Relaxed structures from a DFT study of O on As's site next to O on As's site in GaAs (F-43m)

They can include metastable forms and reference structures, such as a clean host or a free molecule. Learned potentials proposed many of the starting structures, and made any amorphous part.

A periodic cell (As126Ga128O2, charge +2), relaxed in r2SCAN:
256
Lattice="-11.3358 11.3358 11.3358 11.3358 -11.3358 11.3358 11.3358 11.3358 -11.3358" pbc="T T T"
As 7.133 7.134 -7.111
As 12.759 7.087 -7.087
As 9.934 9.935 -7.093
As 7.086 12.761 -7.087
Ga 11.352 5.672 -5.661
Ga 5.671 11.354 -5.662
Ga 8.546 8.547 -5.634
Ga 5.947 5.948 -5.41
As 7.115 4.229 -4.228
As 12.761 4.263 -4.234
As 4.227 7.116 -4.228
As 9.939 7.093 -4.24
As 7.092 9.94 -4.24
As 4.262 12.762 -4.234
Ga 8.535 5.693 -2.8
Ga 14.175 5.693 -2.811
Ga 5.691 8.536 -2.8
Ga 11.355 8.514 -2.82
Ga 8.513 11.356 -2.82
Ga 5.692 14.176 -2.811
As 1.424 1.426 -1.424
As 18.408 1.422 -1.408
As 4.242 4.243 -1.424
As 9.93 4.246 -1.408
As 15.589 4.258 -1.414
As 7.09 7.091 -1.402
As 12.764 7.124 -1.375
As 4.245 9.931 -1.408
As 9.921 9.922 -1.416
As 7.123 12.765 -1.375
As 4.257 15.591 -1.414
As 1.421 18.409 -1.408
Ga 0 0.002 0
Ga 16.991 -0.008 0.008
Ga 2.833 2.834 0.012
Ga 8.477 2.829 -0.023
Ga 14.169 2.834 -0.006
Ga 5.666 5.667 0
Ga 11.346 5.676 0.007
Ga 2.828 8.478 -0.023
Ga 8.512 8.513 0.01
Ga 5.675 11.348 0.007
Ga 11.33 11.331 0.002
Ga 2.833 14.17 -0.006
Ga -0.009 16.993 0.008
As 12.758 -1.428 1.431
As 18.416 -1.42 1.421
As 4.254 1.413 1.415
As 9.908 1.412 1.402
As 15.584 1.421 1.417
As 7.082 4.247 1.412
As 12.754 4.248 1.417
As 1.412 4.256 1.415
As 4.246 7.083 1.412
As 9.922 7.088 1.421
As 1.411 9.909 1.402
As 7.087 9.923 1.421
As -1.43 12.76 1.431
As 4.246 12.755 1.417
As 1.42 15.585 1.417
As -1.421 18.417 1.421
Ga 16.983 -2.816 2.837
Ga 2.842 -0.006 2.836
Ga 8.521 -0.023 2.828
Ga 14.164 0.009 2.836
Ga 19.834 0.006 2.833
Ga -0.007 2.843 2.836
Ga 5.673 2.825 2.836
Ga 11.329 2.83 2.825
Ga 17.009 2.838 2.825
Ga 2.824 5.674 2.836
Ga 8.504 5.662 2.833
Ga 14.173 5.659 2.836
Ga -0.025 8.522 2.828
Ga 5.661 8.505 2.833
Ga 11.355 8.484 2.837
Ga 2.829 11.33 2.825
Ga 8.483 11.356 2.837
Ga 0.008 14.166 2.836
Ga 5.658 14.175 2.836
Ga -2.817 16.984 2.837
Ga 2.837 17.01 2.825
Ga 0.005 19.835 2.833
As 9.953 -1.455 4.246
As 4.267 -1.43 4.245
As 1.42 1.421 4.245
As 7.097 1.4 4.245
As 4.246 4.248 4.245
As 9.916 4.244 4.249
As -1.431 4.268 4.245
As 1.399 7.098 4.245
As 7.068 7.069 4.243
As 4.243 9.917 4.249
As 9.869 9.87 4.225
As -1.456 9.954 4.246
As 15.588 -1.4 4.257
As 12.747 1.42 4.255
As 15.591 4.249 4.255
As 12.75 7.068 4.257
As 1.419 12.748 4.255
As 7.067 12.751 4.257
As -1.401 15.589 4.257
As 4.248 15.592 4.255
Ga 14.163 -2.826 5.639
Ga 14.175 8.494 5.639
Ga -2.827 14.164 5.639
Ga 8.493 14.176 5.639
Ga 5.672 -5.664 5.668
Ga 11.333 -5.665 5.672
Ga 2.843 -2.833 5.665
Ga 8.504 -2.836 5.664
Ga 0.011 0.012 5.672
Ga 5.672 -0.004 5.665
Ga 11.331 -0.005 5.668
Ga -2.834 2.844 5.665
Ga 2.833 2.834 5.667
Ga 8.5 2.824 5.665
Ga 14.169 2.834 5.678
Ga -5.665 5.673 5.668
Ga -0.006 5.673 5.665
Ga 5.656 5.657 5.672
Ga 11.331 5.651 5.674
Ga -2.838 8.505 5.664
Ga 2.823 8.501 5.665
Ga 8.456 8.457 5.701
Ga -5.666 11.334 5.672
Ga -0.006 11.332 5.668
Ga 5.649 11.332 5.674
Ga 2.833 14.17 5.678
Ga 11.055 11.056 5.926
As 9.919 -4.252 7.08
As 4.255 -4.244 7.091
As 1.424 -1.416 7.08
As 7.085 -1.418 7.089
As 12.754 -1.425 7.079
As -1.417 1.425 7.08
As 4.252 1.415 7.079
As 9.911 1.412 7.091
As 7.084 4.244 7.08
As 12.74 4.242 7.102
As -4.245 4.257 7.091
As 1.414 4.254 7.079
As -1.419 7.086 7.089
As 4.242 7.085 7.08
As 9.91 7.064 7.096
As -4.253 9.92 7.08
As 1.411 9.912 7.091
As 7.063 9.912 7.096
As 12.775 9.888 7.108
As 4.241 12.741 7.102
As -1.426 12.755 7.079
As 9.887 12.776 7.108
Ga 14.169 -5.748 8.441
Ga -5.749 14.17 8.441
Ga 8.505 -5.666 8.497
Ga 5.667 -2.827 8.513
Ga 11.334 -2.838 8.497
Ga 2.836 0.001 8.495
Ga 8.494 0 8.513
Ga 14.167 0.003 8.496
Ga 0 2.837 8.495
Ga 5.666 2.832 8.495
Ga 11.31 2.828 8.525
Ga 8.489 5.648 8.516
Ga -2.828 5.668 8.513
Ga 2.831 5.667 8.495
Ga 14.171 5.665 8.496
Ga -5.668 8.507 8.497
Ga -0.001 8.495 8.513
Ga 5.647 8.49 8.516
Ga 11.311 8.468 8.536
Ga -2.839 11.335 8.497
Ga 2.827 11.312 8.525
Ga 8.467 11.312 8.536
Ga 0.002 14.168 8.496
Ga 5.664 14.172 8.496
As 9.958 -7.093 9.867
As 12.76 -4.291 9.867
As 7.087 -4.248 9.921
As 4.244 -1.399 9.937
As 9.915 -1.419 9.921
As 1.406 1.407 9.904
As 7.066 1.424 9.937
As 12.745 1.414 9.922
As -1.4 4.245 9.937
As 4.26 4.262 9.904
As -4.249 7.088 9.921
As 1.422 7.067 9.937
As 7.081 7.082 9.92
As -1.42 9.916 9.921
As 9.912 9.913 9.934
As -7.094 9.959 9.867
As 1.413 12.747 9.922
As -4.292 12.761 9.867
As 9.879 4.239 9.96
As 4.238 9.88 9.96
Ga 8.525 -8.497 11.313
Ga 5.668 -5.657 11.338
Ga 11.338 -5.67 11.32
Ga 8.495 -2.828 11.341
Ga 11.325 0 11.338
Ga 2.833 2.834 11.28
Ga -5.659 5.669 11.338
Ga 5.672 5.673 11.338
Ga -8.498 8.526 11.313
Ga -2.829 8.496 11.341
Ga 8.49 8.491 11.346
Ga -5.672 11.339 11.32
Ga -0.001 11.326 11.338
Ga 2.837 -2.774 11.399
Ga 5.659 0.009 11.36
Ga -2.776 2.838 11.399
Ga 8.442 2.83 11.399
Ga 0.007 5.66 11.36
Ga 2.829 8.443 11.399
As 9.92 -9.914 12.748
As 7.094 -7.08 12.738
As 9.916 -4.249 12.743
As -7.081 7.096 12.738
As -9.916 9.922 12.748
As -4.25 9.917 12.742
As 4.244 -4.239 12.766
As 7.069 -1.402 12.767
As 1.401 -1.323 12.844
As -1.325 1.402 12.844
As 4.206 1.461 12.757
As -4.24 4.245 12.766
As 1.46 4.207 12.757
As 6.991 4.266 12.844
As 4.265 6.992 12.844
As -1.403 7.07 12.767
Ga 8.481 -5.644 14.164
Ga 5.606 -2.773 14.177
Ga 8.441 0.061 14.177
Ga -2.775 5.607 14.177
Ga 0.06 8.442 14.177
Ga -5.645 8.482 14.164
Ga 2.705 0.262 14.264
Ga 0.261 2.706 14.264
Ga 5.406 2.962 14.264
Ga 2.961 5.407 14.264
O 1.747 1.748 15.241
O 3.919 3.92 15.241
As 7.049 -4.213 15.582
As 4.156 -1.305 15.588
As 6.973 1.511 15.588
As -1.306 4.157 15.588
As 1.51 6.974 15.588
As -4.214 7.051 15.582
Ga 2.833 2.834 16.48
As 4.169 1.498 18.213
As 1.497 4.17 18.213
As 4.248 -4.243 18.415
As -4.244 4.25 18.415
Ga 2.833 0.08 19.777
Ga 0.079 2.835 19.777
